Relaxed surfaces of NNaTi9Ta4S25 (P1)

Miller indices refer to the conventional cell with roughly a = 12.3 Å, b = 12.3 Å, c = 6.8 Å, alpha = 90.0°, beta = 90.0°, gamma = 120.0°. A slab's termination, or an adsorbate's site, needn't be the most stable one. Unless it was free, the lattice is the bulk crystal's, which may come from another functional.

A (001) slab (2 N, 2 Na, 50 S, 8 Ta and 18 Ti atoms), relaxed in RPBE with the first 40 atoms held:
80
Lattice="12.4007 0 0 -6.201 10.7411 0 0 0 27.7305" pbc="T T F"
Na 6.191 3.578 6.543
S 3.306 0.79 8.485
S 6.677 1.626 8.473
S 10.067 2.466 8.496
S 0.93 3.262 8.509
S 4.271 4.151 8.48
S 7.652 4.97 8.474
S -1.431 5.794 8.498
S 1.897 6.612 8.503
S 5.236 7.481 8.498
S -3.846 8.303 8.505
S -0.48 9.078 8.513
S 2.915 9.911 8.495
N 6.203 10.734 9.205
Ta 8.646 1.134 9.931
Ti -0.397 1.731 9.928
Ta 2.898 2.666 9.93
Ti 6.21 3.575 9.932
Ti 4.882 9.504 9.935
Ti -4.484 10.206 9.936
Ti 5.267 0.177 9.972
Ti 9.566 4.455 9.974
Ta 0.426 5.252 10.006
Ti 3.751 6.108 9.984
Ta 7.093 6.911 9.959
Ti -1.946 7.772 9.972
Ti 1.476 8.558 9.965
S 4.787 2.187 11.418
S 8.113 3.046 11.419
S -0.95 3.826 11.408
S 2.399 4.678 11.418
S 5.702 5.5 11.423
S -3.343 6.335 11.408
S -0.003 7.172 11.423
S 3.346 8.018 11.387
S -2.406 9.635 11.389
S 0.957 10.468 11.404
S 10.462 0.569 11.483
S 1.469 1.395 11.48
S 6.677 8.775 11.497
Na 6.211 3.575 13.734
S 3.326 0.792 16.017
S 6.707 1.644 16.015
S 10.094 2.462 16.026
S 0.958 3.262 16.042
S 4.309 4.14 16.022
S 7.663 4.966 16.016
S -1.408 5.789 16.025
S 1.929 6.615 16.032
S 5.266 7.485 16.029
S -3.825 8.303 16.04
S -0.458 9.085 16.043
S 2.942 9.916 16.031
N -6.172 10.736 16.734
Ti 5.287 0.187 17.499
Ta 8.669 1.15 17.474
Ti -0.372 1.735 17.45
Ta 2.939 2.666 17.472
Ti 6.233 3.574 17.486
Ti 9.586 4.442 17.499
Ta 0.45 5.25 17.525
Ti 3.79 6.113 17.511
Ta 7.109 6.898 17.504
Ti -1.925 7.776 17.49
Ti 1.504 8.559 17.484
Ti 4.909 9.505 17.455
Ti -4.458 10.209 17.457
S 4.815 2.189 18.941
S 8.137 3.045 18.94
S -0.924 3.828 18.932
S 2.425 4.681 18.939
S 5.727 5.498 18.945
S -3.316 6.332 18.929
S 0.022 7.172 18.94
S 3.371 8.018 18.91
S -2.379 9.634 18.913
S 0.979 10.468 18.925
S 10.489 0.57 19.009
S 1.495 1.393 19.006
S 6.701 8.778 19.021

A (001) slab (2 N, 2 Na, 50 S, 8 Ta and 18 Ti atoms), relaxed in RPBE with the first 40 atoms held:
80
Lattice="12.4007 0 0 -6.201 10.7411 0 0 0 27.7305" pbc="T T F"
S 10.489 0.57 6.221
S 1.495 1.393 6.224
S 6.701 8.778 6.21
S 4.815 2.189 6.289
S 8.137 3.045 6.29
S -0.924 3.828 6.298
S 2.425 4.681 6.292
S 5.727 5.498 6.285
S -3.316 6.332 6.302
S 0.022 7.172 6.291
S 3.371 8.018 6.32
S -2.379 9.634 6.317
S 0.979 10.468 6.305
Ti 5.287 0.187 7.731
Ti 6.233 3.574 7.745
Ti 9.586 4.442 7.732
Ta 0.45 5.25 7.706
Ti 3.79 6.113 7.72
Ta 7.109 6.898 7.726
Ti -1.925 7.776 7.74
Ti 1.504 8.559 7.746
Ta 8.669 1.15 7.757
Ti -0.372 1.735 7.78
Ta 2.939 2.666 7.758
Ti 4.909 9.505 7.775
Ti -4.458 10.209 7.773
N -6.172 10.736 8.497
S 3.326 0.792 9.213
S 6.707 1.644 9.215
S 10.094 2.462 9.205
S 0.958 3.262 9.188
S 4.309 4.14 9.209
S 7.663 4.966 9.215
S -1.408 5.789 9.205
S 1.929 6.615 9.198
S 5.266 7.485 9.201
S -3.825 8.303 9.191
S -0.458 9.085 9.188
S 2.942 9.916 9.199
Na 6.211 3.575 11.497
S 6.679 8.79 13.74
S 10.471 0.565 13.752
S 1.458 1.394 13.755
S 4.781 2.188 13.825
S 8.118 3.045 13.824
S -0.946 3.825 13.842
S 2.397 4.684 13.826
S 5.703 5.508 13.821
S -3.338 6.339 13.839
S -0.004 7.177 13.816
S 0.955 10.468 13.841
S 3.349 8.025 13.86
S -2.409 9.637 13.858
Ta 0.436 5.267 15.237
Ti 5.249 0.178 15.265
Ta 8.667 1.104 15.293
Ti -0.406 1.733 15.327
Ta 2.86 2.665 15.297
Ti 6.211 3.58 15.279
Ti 9.584 4.442 15.265
Ti 3.758 6.129 15.254
Ta 7.109 6.947 15.269
Ti -1.94 7.768 15.274
Ti 1.467 8.559 15.28
Ti 4.892 9.501 15.319
Ti -4.481 10.218 15.317
N -6.197 10.737 16.05
S 6.681 1.632 16.743
S 10.066 2.464 16.744
S 0.927 3.266 16.738
S 4.272 4.15 16.737
S 7.65 4.973 16.745
S -1.43 5.795 16.745
S 1.899 6.615 16.743
S 5.241 7.486 16.744
S -3.844 8.307 16.744
S -0.481 9.084 16.73
S 3.303 0.796 16.756
S 2.917 9.911 16.752
Na 6.191 3.579 18.673

A (001) slab with H added as an adsorbate (1 H, 2 N, 2 Na, 50 S, 8 Ta and 18 Ti atoms), relaxed in RPBE with the first 40 atoms held:
81
Lattice="12.4007 0 0 6.1997 10.7411 0 0 0 27.7305" pbc="T T F"
S 10.489 0.57 6.221
S 1.495 1.393 6.224
S 6.701 8.778 6.21
S 4.815 2.189 6.289
S 8.137 3.045 6.29
S 11.477 3.828 6.298
S 14.826 4.681 6.292
S 5.727 5.498 6.285
S 9.085 6.332 6.302
S 12.423 7.172 6.291
S 15.771 8.018 6.32
S 10.022 9.634 6.317
S 13.38 10.468 6.305
Ti 5.287 0.187 7.731
Ti 6.233 3.574 7.745
Ti 9.586 4.442 7.732
Ta 12.851 5.25 7.706
Ti 3.79 6.113 7.72
Ta 7.109 6.898 7.726
Ti 10.476 7.776 7.74
Ti 13.905 8.559 7.746
Ta 8.669 1.15 7.757
Ti 12.029 1.735 7.78
Ta 2.939 2.666 7.758
Ti 17.31 9.505 7.775
Ti 7.943 10.209 7.773
N 6.229 10.736 8.497
S 3.326 0.792 9.213
S 6.707 1.644 9.215
S 10.094 2.462 9.205
S 13.358 3.262 9.188
S 4.309 4.14 9.209
S 7.663 4.966 9.215
S 10.993 5.789 9.205
S 14.329 6.615 9.198
S 5.266 7.485 9.201
S 8.576 8.303 9.191
S 11.943 9.085 9.188
S 15.343 9.916 9.199
Na 6.211 3.575 11.497
S 10.444 0.515 13.707
S 1.395 1.344 13.706
S 6.636 8.767 13.695
S 4.737 2.148 13.791
S 8.078 3 13.796
S 11.407 3.797 13.792
S 14.748 4.65 13.786
S 5.662 5.473 13.792
S 9.025 6.3 13.802
S 12.352 7.136 13.779
S 15.7 7.972 13.81
S 9.958 9.596 13.807
S 13.311 10.421 13.803
Ti 5.209 0.153 15.239
Ta 8.637 1.026 15.249
Ti 11.918 1.764 15.239
Ta 2.781 2.631 15.24
Ti 6.161 3.543 15.237
Ti 9.525 4.401 15.237
Ta 12.79 5.225 15.216
Ti 3.72 6.079 15.229
Ta 7.091 6.938 15.228
Ti 10.436 7.72 15.246
Ti 17.203 9.39 15.232
Ti 7.965 10.17 15.229
Ti 13.805 8.506 15.25
N 18.564 10.694 16.134
S 3.25 0.757 16.714
S 6.637 1.591 16.699
S 10.027 2.413 16.705
S 13.28 3.217 16.709
S 4.228 4.107 16.693
S 7.606 4.932 16.703
S 10.925 5.752 16.719
S 14.259 6.57 16.715
S 5.201 7.452 16.707
S 8.512 8.275 16.716
S 11.879 9.044 16.705
S 15.28 9.866 16.722
H 6.168 10.676 17.16
Na 6.145 3.538 18.623

A (001) slab with H added as an adsorbate (1 H, 2 N, 2 Na, 50 S, 8 Ta and 18 Ti atoms), relaxed in RPBE with the first 40 atoms held:
81
Lattice="12.4007 0 0 6.1997 10.7411 0 0 0 27.7305" pbc="T T F"
Na 6.191 3.578 6.543
S 3.306 0.79 8.485
S 6.677 1.626 8.473
S 10.067 2.466 8.496
S 13.33 3.262 8.509
S 4.271 4.151 8.48
S 7.652 4.97 8.474
S 10.97 5.794 8.498
S 14.298 6.612 8.503
S 5.236 7.481 8.498
S 8.554 8.303 8.505
S 11.921 9.078 8.513
S 15.316 9.911 8.495
N 6.203 10.734 9.205
Ta 8.646 1.134 9.931
Ti 12.003 1.731 9.928
Ta 2.898 2.666 9.93
Ti 6.21 3.575 9.932
Ti 17.282 9.504 9.935
Ti 7.916 10.206 9.936
Ti 5.267 0.177 9.972
Ti 9.566 4.455 9.974
Ta 12.827 5.252 10.006
Ti 3.751 6.108 9.984
Ta 7.093 6.911 9.959
Ti 10.455 7.772 9.972
Ti 13.876 8.558 9.965
S 4.787 2.187 11.418
S 8.113 3.046 11.419
S 11.45 3.826 11.408
S 14.8 4.678 11.418
S 5.702 5.5 11.423
S 9.058 6.335 11.408
S 12.397 7.172 11.423
S 15.747 8.018 11.387
S 9.994 9.635 11.389
S 13.358 10.468 11.404
S 10.462 0.569 11.483
S 1.469 1.395 11.48
S 6.677 8.775 11.497
Na 6.236 3.569 13.73
S 3.251 0.801 16.03
S 6.634 1.643 16.025
S 10.025 2.46 16.045
S 13.298 3.253 16.042
S 4.26 4.088 15.998
S 7.602 4.968 16.042
S 10.906 5.789 16.038
S 11.818 9.097 16.017
S 14.279 6.611 16.073
S 5.167 7.499 16.111
S 8.5 8.318 16.056
S 15.277 9.883 16.118
N 12.391 0.043 16.761
Ti 5.148 0.265 17.521
Ta 8.595 1.136 17.475
Ti 11.969 1.785 17.491
Ta 2.855 2.67 17.541
Ti 6.209 3.559 17.512
Ti 9.541 4.443 17.527
Ta 12.822 5.239 17.474
Ti 3.789 5.881 17.484
Ta 7.046 6.928 17.505
Ti 10.37 7.763 17.522
Ti 13.6 8.612 17.454
Ti 17.328 9.594 17.495
Ti 7.934 10.253 17.505
S 15.7 8.008 18.802
S 11.419 3.844 18.946
S 12.344 7.179 18.941
S 9.928 9.648 18.945
S 13.279 10.469 18.935
S 10.428 0.596 19.041
S 4.759 2.185 18.983
S 8.077 3.038 18.965
S 14.749 4.688 18.981
S 5.671 5.475 18.966
S 9.02 6.332 18.957
S 1.426 1.422 19.071
S 6.648 8.793 19.053
H 15.618 7.927 20.151

A (001) slab with OH added as an adsorbate (1 H, 2 N, 2 Na, 1 O, 50 S, 8 Ta and 18 Ti atoms), relaxed in RPBE with the first 40 atoms held:
82
Lattice="12.4007 0 0 6.1997 10.7411 0 0 0 27.7305" pbc="T T F"
S 10.489 0.57 6.221
S 1.495 1.393 6.224
S 6.701 8.778 6.21
S 4.815 2.189 6.289
S 8.137 3.045 6.29
S 11.477 3.828 6.298
S 14.826 4.681 6.292
S 5.727 5.498 6.285
S 9.085 6.332 6.302
S 12.423 7.172 6.291
S 15.771 8.018 6.32
S 10.022 9.634 6.317
S 13.38 10.468 6.305
Ti 5.287 0.187 7.731
Ti 6.233 3.574 7.745
Ti 9.586 4.442 7.732
Ta 12.851 5.25 7.706
Ti 3.79 6.113 7.72
Ta 7.109 6.898 7.726
Ti 10.476 7.776 7.74
Ti 13.905 8.559 7.746
Ta 8.669 1.15 7.757
Ti 12.029 1.735 7.78
Ta 2.939 2.666 7.758
Ti 17.31 9.505 7.775
Ti 7.943 10.209 7.773
N 6.229 10.736 8.497
S 3.326 0.792 9.213
S 6.707 1.644 9.215
S 10.094 2.462 9.205
S 13.358 3.262 9.188
S 4.309 4.14 9.209
S 7.663 4.966 9.215
S 10.993 5.789 9.205
S 14.329 6.615 9.198
S 5.266 7.485 9.201
S 8.576 8.303 9.191
S 11.943 9.085 9.188
S 15.343 9.916 9.199
Na 6.211 3.575 11.497
S 10.845 0.716 13.613
S 7.07 8.949 13.62
S 8.456 3.181 13.686
S 11.859 3.986 13.747
S 6.052 5.635 13.74
S 9.439 6.491 13.656
S 12.783 7.317 13.665
S 16.112 8.136 13.739
S 10.369 9.817 13.738
S 13.696 10.616 13.717
S 1.979 1.692 14.03
S 4.978 2.409 14.12
S 2.816 4.656 14.145
Ti 9.929 4.563 15.109
Ta 7.523 7.036 15.109
Ti 10.768 7.921 15.13
Ti 5.64 0.303 15.175
Ta 9.051 1.212 15.155
Ti 12.34 1.851 15.224
Ti 6.664 3.686 15.24
Ta 13.149 5.53 15.15
Ti 4.167 6.364 15.223
Ti 14.236 8.727 15.182
Ti 17.669 9.62 15.179
Ti 8.256 10.368 15.217
N 0.338 0.105 15.95
Ta 3.22 2.958 16.099
S 10.377 2.616 16.604
S 8.075 5.137 16.615
S 11.292 5.979 16.628
S 5.658 7.678 16.635
S 8.934 8.399 16.615
S 12.296 9.209 16.617
S 15.698 10.054 16.632
S 7.116 1.754 16.673
S 14.644 6.829 16.678
S 3.703 0.675 16.762
S 13.356 3.452 16.77
S 4.943 4.531 16.78
O 3.278 3.034 18.211
H 2.47 2.638 18.578
Na 5.392 2.462 18.757

A (001) slab with OH added as an adsorbate (1 H, 2 N, 2 Na, 1 O, 50 S, 8 Ta and 18 Ti atoms), relaxed in RPBE with the first 40 atoms held:
82
Lattice="12.4007 0 0 6.1997 10.7411 0 0 0 27.7305" pbc="T T F"
Na 6.191 3.578 6.543
S 3.306 0.79 8.485
S 6.677 1.626 8.473
S 10.067 2.466 8.496
S 13.33 3.262 8.509
S 4.271 4.151 8.48
S 7.652 4.97 8.474
S 10.97 5.794 8.498
S 14.298 6.612 8.503
S 5.236 7.481 8.498
S 8.554 8.303 8.505
S 11.921 9.078 8.513
S 15.316 9.911 8.495
N 6.203 10.734 9.205
Ta 8.646 1.134 9.931
Ti 12.003 1.731 9.928
Ta 2.898 2.666 9.93
Ti 6.21 3.575 9.932
Ti 17.282 9.504 9.935
Ti 7.916 10.206 9.936
Ti 5.267 0.177 9.972
Ti 9.566 4.455 9.974
Ta 12.827 5.252 10.006
Ti 3.751 6.108 9.984
Ta 7.093 6.911 9.959
Ti 10.455 7.772 9.972
Ti 13.876 8.558 9.965
S 4.787 2.187 11.418
S 8.113 3.046 11.419
S 11.45 3.826 11.408
S 14.8 4.678 11.418
S 5.702 5.5 11.423
S 9.058 6.335 11.408
S 12.397 7.172 11.423
S 15.747 8.018 11.387
S 9.994 9.635 11.389
S 13.358 10.468 11.404
S 10.462 0.569 11.483
S 1.469 1.395 11.48
S 6.677 8.775 11.497
Na 6.149 3.624 13.666
S 3.327 0.777 15.819
S 6.728 1.605 15.814
S 10.153 2.448 15.912
S 4.306 4.113 15.912
S 7.719 4.932 15.871
S 5.256 7.424 15.885
S 8.601 8.275 15.86
S 11.98 9.024 15.895
S 15.34 9.85 15.885
S 13.337 3.434 16.336
S 11.226 5.704 16.279
S 14.214 6.446 16.285
N 6.228 10.715 16.595
Ti 5.321 0.151 17.314
Ta 8.662 1.123 17.253
Ta 2.977 2.566 17.336
Ti 6.271 3.551 17.315
Ta 7.122 6.898 17.328
Ti 10.484 7.767 17.334
Ti 17.315 9.482 17.306
Ti 7.961 10.162 17.287
Ti 12.033 1.669 17.392
Ti 9.601 4.467 17.413
Ti 13.934 8.523 17.418
Ti 3.836 6.115 17.452
Ta 12.937 5.192 18.352
S 10.011 9.653 18.735
S 4.881 2.116 18.776
S 8.104 2.98 18.776
S 5.827 5.459 18.8
S 9.061 6.347 18.808
S 15.832 8.036 18.826
S 13.39 10.5 18.77
S 10.466 0.498 18.856
S 1.543 1.296 18.896
S 12.324 7.469 18.949
S 6.721 8.749 18.858
S 11.219 3.594 18.966
S 2.824 4.55 18.956
O 13.061 5.169 20.323
H 12.253 5.303 20.847

A (001) slab (2 N, 2 Na, 50 S, 8 Ta and 18 Ti atoms), relaxed in RPBE with the first 40 atoms held:
80
Lattice="12.4007 0 0 6.1997 10.7411 0 0 0 27.7305" pbc="T T F"
S 10.489 0.57 6.221
S 1.495 1.393 6.224
S 6.701 8.778 6.21
S 4.815 2.189 6.289
S 8.137 3.045 6.29
S 11.477 3.828 6.298
S 14.826 4.681 6.292
S 5.727 5.498 6.285
S 9.085 6.332 6.302
S 12.423 7.172 6.291
S 15.771 8.018 6.32
S 10.022 9.634 6.317
S 13.38 10.468 6.305
Ti 5.287 0.187 7.731
Ti 6.233 3.574 7.745
Ti 9.586 4.442 7.732
Ta 12.851 5.25 7.706
Ti 3.79 6.113 7.72
Ta 7.109 6.898 7.726
Ti 10.476 7.776 7.74
Ti 13.905 8.559 7.746
Ta 8.669 1.15 7.757
Ti 12.029 1.735 7.78
Ta 2.939 2.666 7.758
Ti 17.31 9.505 7.775
Ti 7.943 10.209 7.773
N 6.229 10.736 8.497
S 3.326 0.792 9.213
S 6.707 1.644 9.215
S 10.094 2.462 9.205
S 13.358 3.262 9.188
S 4.309 4.14 9.209
S 7.663 4.966 9.215
S 10.993 5.789 9.205
S 14.329 6.615 9.198
S 5.266 7.485 9.201
S 8.576 8.303 9.191
S 11.943 9.085 9.188
S 15.343 9.916 9.199
Na 6.211 3.575 11.497
S 10.489 0.578 13.708
S 1.479 1.409 13.703
S 6.701 8.788 13.707
S 4.818 2.213 13.792
S 8.134 3.062 13.797
S 11.469 3.847 13.801
S 14.819 4.716 13.778
S 5.726 5.521 13.798
S 9.084 6.355 13.793
S 12.42 7.192 13.777
S 15.774 8.033 13.82
S 10.017 9.652 13.819
S 13.386 10.481 13.797
Ti 5.288 0.19 15.212
Ta 2.878 2.72 15.203
Ti 9.581 4.46 15.234
Ta 12.84 5.274 15.204
Ti 3.785 6.157 15.235
Ti 10.491 7.774 15.23
Ti 13.891 8.571 15.241
Ta 8.697 1.121 15.257
Ti 12.015 1.749 15.277
Ti 6.242 3.62 15.287
Ta 7.149 6.922 15.258
Ti 17.32 9.507 15.27
Ti 7.929 10.211 15.257
N 0.03 0.008 15.999
S 3.309 0.809 16.695
S 6.721 1.651 16.708
S 10.096 2.479 16.701
S 13.354 3.28 16.691
S 4.292 4.173 16.705
S 7.668 4.984 16.724
S 10.989 5.813 16.711
S 14.318 6.631 16.706
S 5.262 7.507 16.708
S 8.581 8.323 16.704
S 11.946 9.102 16.691
S 15.341 9.927 16.709
Na 4.779 2.202 18.578
